Relaxed surfaces of Zr6O (P-31c)

Miller indices refer to the conventional cell with roughly a = 5.7 Å, c = 10.3 Å. A slab's termination, or an adsorbate's site, needn't be the most stable one. Unless it was free, the lattice is the bulk crystal's, which may come from another functional.

A (0001) slab (4 O and 24 Zr atoms), relaxed in RPBE:
28
Lattice="5.6818 0 0 0 9.8411 0 0 0 25.4604" pbc="T T F"
O 0.005 6.559 7.863
Zr 0.94 4.943 8.824
Zr 0.941 8.182 8.817
Zr 3.766 0.047 8.945
Zr 0.901 1.651 8.927
Zr 3.856 6.554 8.856
Zr 3.765 3.218 8.955
Zr 1.867 6.604 11.326
Zr 4.698 8.21 11.337
Zr 1.912 0.005 11.375
Zr 4.765 1.649 11.434
Zr 1.869 3.27 11.388
Zr 4.75 4.872 11.35
O 2.834 8.206 12.709
O 0.007 3.285 12.752
Zr 3.757 6.569 14.026
Zr 0.974 1.683 14.134
Zr 3.824 3.29 14.124
Zr 0.928 4.926 14.085
Zr 0.972 8.191 14.072
Zr 3.773 9.793 14.11
Zr 4.756 4.967 16.516
Zr 1.94 6.571 16.533
Zr 4.758 8.139 16.506
Zr 1.9 0.022 16.637
Zr 4.667 1.633 16.605
Zr 1.9 3.262 16.643
O 2.836 1.638 17.598

A (0001) slab with H added as an adsorbate (1 H, 8 O and 48 Zr atoms), relaxed in RPBE with the first 30 atoms held:
57
Lattice="5.6818 9.8411 0 -5.6818 9.8411 0 0 0 25.4604" pbc="T T F"
O 0.005 6.559 6.613
O 0.005 16.4 6.613
Zr 0.94 4.943 7.574
Zr -1.826 6.554 7.606
Zr 0.941 8.182 7.567
Zr 0.94 14.784 7.574
Zr -1.826 16.395 7.606
Zr 0.941 18.023 7.567
Zr 0.901 1.651 7.677
Zr -1.915 9.888 7.695
Zr 3.766 9.888 7.695
Zr 0.901 11.492 7.677
Zr -1.917 13.059 7.705
Zr 3.765 13.059 7.705
Zr 1.869 3.27 10.138
Zr -0.932 4.872 10.1
Zr 1.867 6.604 10.076
Zr -0.983 8.21 10.087
Zr 4.698 8.21 10.087
Zr -3.769 9.846 10.125
Zr 1.912 9.846 10.125
Zr 1.869 13.111 10.138
Zr -0.932 14.713 10.1
Zr 1.867 16.445 10.076
Zr -0.916 1.649 10.184
Zr -0.916 11.49 10.184
O 0.007 3.285 11.502
O -2.848 8.206 11.459
O 2.834 8.206 11.459
O 0.007 13.126 11.502
Zr 0.931 4.921 12.841
Zr -1.924 6.563 12.772
Zr 3.756 6.576 12.784
Zr -4.708 8.213 12.804
Zr 0.973 8.197 12.818
Zr 0.919 14.766 12.844
Zr -1.862 3.301 12.869
Zr -1.926 9.787 12.875
Zr 3.755 9.806 12.855
Zr -4.712 11.517 12.888
Zr 0.97 11.525 12.891
Zr -1.87 13.112 12.856
Zr -0.919 8.14 15.239
Zr -0.966 14.788 15.247
Zr -0.929 4.97 15.277
Zr 1.928 6.579 15.293
Zr -3.774 6.651 15.285
Zr 4.666 11.483 15.345
Zr -0.867 17.992 15.27
Zr 1.906 9.854 15.39
Zr -1.017 11.481 15.353
Zr -3.778 13.108 15.393
Zr 1.911 13.106 15.399
Zr -3.805 9.858 15.494
O 2.83 11.482 16.344
O -2.839 11.492 16.366
H 0.938 18.026 16.403

A (0001) slab with H added as an adsorbate (1 H, 8 O and 48 Zr atoms), relaxed in RPBE with the first 30 atoms held:
57
Lattice="5.6818 9.8411 0 -5.6818 9.8411 0 0 0 25.4604" pbc="T T F"
O 0.005 6.559 6.613
O 0.005 16.4 6.613
Zr 0.94 4.943 7.574
Zr -1.826 6.554 7.606
Zr 0.941 8.182 7.567
Zr 0.94 14.784 7.574
Zr -1.826 16.395 7.606
Zr 0.941 18.023 7.567
Zr 0.901 1.651 7.677
Zr -1.915 9.888 7.695
Zr 3.766 9.888 7.695
Zr 0.901 11.492 7.677
Zr -1.917 13.059 7.705
Zr 3.765 13.059 7.705
Zr 1.869 3.27 10.138
Zr -0.932 4.872 10.1
Zr 1.867 6.604 10.076
Zr -0.983 8.21 10.087
Zr 4.698 8.21 10.087
Zr -3.769 9.846 10.125
Zr 1.912 9.846 10.125
Zr 1.869 13.111 10.138
Zr -0.932 14.713 10.1
Zr 1.867 16.445 10.076
Zr -0.916 1.649 10.184
Zr -0.916 11.49 10.184
O 0.007 3.285 11.502
O -2.848 8.206 11.459
O 2.834 8.206 11.459
O 0.007 13.126 11.502
Zr 0.918 4.929 12.843
Zr -1.929 6.575 12.797
Zr 3.761 6.571 12.771
Zr -4.717 8.195 12.815
Zr 0.969 8.191 12.828
Zr -1.922 9.802 12.849
Zr 0.93 14.769 12.832
Zr -1.862 3.277 12.862
Zr 3.774 9.792 12.86
Zr -4.707 11.522 12.878
Zr 0.97 11.526 12.88
Zr -1.855 13.14 12.873
Zr -0.924 4.966 15.289
Zr -3.774 6.577 15.278
Zr 1.929 6.566 15.294
Zr -0.907 8.153 15.282
Zr -0.934 14.818 15.275
Zr -0.932 17.965 15.266
Zr -3.78 9.852 15.38
Zr 1.907 9.874 15.376
Zr -1.02 11.466 15.355
Zr 4.665 11.485 15.352
Zr -3.782 13.088 15.381
Zr 1.901 13.11 15.388
H 0.011 6.564 16.343
O -2.85 11.476 16.346
O 2.833 11.484 16.346

A (11-22) slab (8 O and 48 Zr atoms), relaxed in RPBE:
56
Lattice="9.8411 0 0 0 11.9039 0 0 0 22.9144" pbc="T T F"
Zr 3.254 2.038 7.604
Zr 6.543 2.11 7.65
O 8.193 3.683 7.575
Zr 1.667 7.99 7.604
Zr 8.219 8.062 7.65
O 6.569 9.635 7.575
Zr 9.817 2.093 7.66
Zr 4.945 8.045 7.66
Zr 3.285 5.336 7.944
Zr 1.636 11.288 7.944
Zr 6.635 5.308 8.026
Zr 9.784 5.286 8.024
Zr 4.977 11.238 8.024
Zr 8.127 11.26 8.026
Zr 1.661 3.405 9.965
Zr 4.894 3.394 9.979
Zr 8.188 3.368 10.02
Zr 0.026 9.346 9.979
Zr 6.574 9.32 10.02
Zr 3.26 9.357 9.965
O 3.285 5.041 10.18
O 1.635 10.993 10.18
Zr 0.012 0.678 10.418
Zr 3.264 0.689 10.365
Zr 6.57 0.678 10.448
Zr 1.656 6.641 10.365
Zr 4.909 6.63 10.418
Zr 8.191 6.63 10.448
Zr 3.271 4.745 12.466
Zr 6.577 4.735 12.549
Zr 9.83 4.746 12.497
Zr 1.65 10.697 12.466
Zr 4.932 10.698 12.497
Zr 8.185 10.687 12.549
O 6.556 0.383 12.734
O 8.206 6.335 12.734
Zr 4.947 2.03 12.936
Zr 8.181 2.019 12.949
Zr 1.653 2.056 12.894
Zr 3.267 8.008 12.894
Zr 6.581 7.971 12.949
Zr 9.815 7.982 12.936
Zr 0.057 0.137 14.89
Zr 3.206 0.116 14.889
Zr 1.714 6.068 14.889
Zr 4.864 6.089 14.89
Zr 6.557 0.088 14.971
Zr 8.205 6.04 14.971
O 1.648 1.741 15.339
Zr 0.024 3.331 15.254
Zr 3.298 3.314 15.265
Zr 6.587 3.386 15.311
O 3.272 7.693 15.339
Zr 1.622 9.266 15.265
Zr 4.896 9.283 15.254
Zr 8.174 9.338 15.311

A (11-22) slab with H added as an adsorbate (1 H, 8 O and 48 Zr atoms), relaxed in RPBE with the first 28 atoms held:
57
Lattice="9.8411 0 0 0 11.9039 0 0 0 22.9144" pbc="T T F"
O 8.193 3.683 6.325
O 6.569 9.635 6.325
Zr 3.254 2.038 6.354
Zr 6.543 2.11 6.4
Zr 9.817 2.093 6.41
Zr 1.667 7.99 6.354
Zr 4.945 8.045 6.41
Zr 8.219 8.062 6.4
Zr 3.285 5.336 6.694
Zr 1.636 11.288 6.694
Zr 6.635 5.308 6.776
Zr 9.784 5.286 6.774
Zr 4.977 11.238 6.774
Zr 8.127 11.26 6.776
Zr 1.661 3.405 8.715
Zr 4.894 3.394 8.729
Zr 0.026 9.346 8.729
Zr 3.26 9.357 8.715
Zr 8.188 3.368 8.77
Zr 6.574 9.32 8.77
O 3.285 5.041 8.93
O 1.635 10.993 8.93
Zr 3.264 0.689 9.115
Zr 1.656 6.641 9.115
Zr 0.012 0.678 9.168
Zr 6.57 0.678 9.198
Zr 4.909 6.63 9.168
Zr 8.191 6.63 9.198
Zr 9.827 4.746 11.244
Zr 3.268 4.751 11.216
Zr 1.647 10.691 11.209
Zr 6.58 4.737 11.305
Zr 4.935 10.688 11.254
Zr 8.188 10.679 11.289
O 6.562 0.388 11.483
O 8.205 6.337 11.484
Zr 1.661 2.059 11.646
Zr 3.271 8.01 11.65
Zr 4.95 2.03 11.686
Zr 8.181 2.02 11.699
Zr 6.589 7.973 11.709
Zr 9.828 7.971 11.678
Zr 0.064 0.122 13.629
Zr 3.195 0.098 13.612
Zr 1.715 6.063 13.638
Zr 4.867 6.081 13.639
Zr 6.538 0.078 13.698
Zr 8.216 6.045 13.723
Zr 0.028 3.324 14.006
Zr 3.305 3.306 14.012
Zr 1.624 9.267 14.022
O 1.65 1.731 14.082
Zr 6.591 3.378 14.065
O 3.275 7.704 14.082
Zr 4.897 9.255 14.064
Zr 8.173 9.321 14.065
H 6.499 10.271 15.008

A (11-22) slab with H added as an adsorbate (1 H, 8 O and 48 Zr atoms), relaxed in RPBE with the first 28 atoms held:
57
Lattice="9.8411 0 0 0 11.9039 0 0 0 22.9144" pbc="T T F"
O 8.193 3.683 6.325
O 6.569 9.635 6.325
Zr 3.254 2.038 6.354
Zr 6.543 2.11 6.4
Zr 9.817 2.093 6.41
Zr 1.667 7.99 6.354
Zr 4.945 8.045 6.41
Zr 8.219 8.062 6.4
Zr 3.285 5.336 6.694
Zr 1.636 11.288 6.694
Zr 6.635 5.308 6.776
Zr 9.784 5.286 6.774
Zr 4.977 11.238 6.774
Zr 8.127 11.26 6.776
Zr 1.661 3.405 8.715
Zr 4.894 3.394 8.729
Zr 0.026 9.346 8.729
Zr 3.26 9.357 8.715
Zr 8.188 3.368 8.77
Zr 6.574 9.32 8.77
O 3.285 5.041 8.93
O 1.635 10.993 8.93
Zr 3.264 0.689 9.115
Zr 1.656 6.641 9.115
Zr 0.012 0.678 9.168
Zr 6.57 0.678 9.198
Zr 4.909 6.63 9.168
Zr 8.191 6.63 9.198
Zr 9.83 4.734 11.238
Zr 3.24 4.757 11.22
Zr 1.648 10.691 11.21
Zr 4.934 10.702 11.247
Zr 6.567 4.747 11.287
Zr 8.191 10.688 11.29
O 6.565 0.386 11.482
O 8.199 6.333 11.492
Zr 1.675 2.042 11.643
Zr 4.954 2.033 11.674
Zr 8.182 2.027 11.713
Zr 3.284 8.003 11.656
Zr 6.59 7.987 11.698
Zr 9.833 7.969 11.683
Zr 0.062 0.134 13.642
Zr 3.218 0.115 13.631
Zr 4.845 6.102 13.643
Zr 6.565 0.081 13.717
Zr 8.264 6.003 13.714
Zr 1.664 6.084 13.738
Zr 3.342 3.314 13.998
Zr 6.606 3.386 14.031
Zr 1.644 9.278 14.017
Zr 4.916 9.287 14.008
O 1.662 1.737 14.083
Zr 0.129 3.377 14.053
O 3.28 7.694 14.104
Zr 8.203 9.328 14.052
H 0.033 5.316 14.911
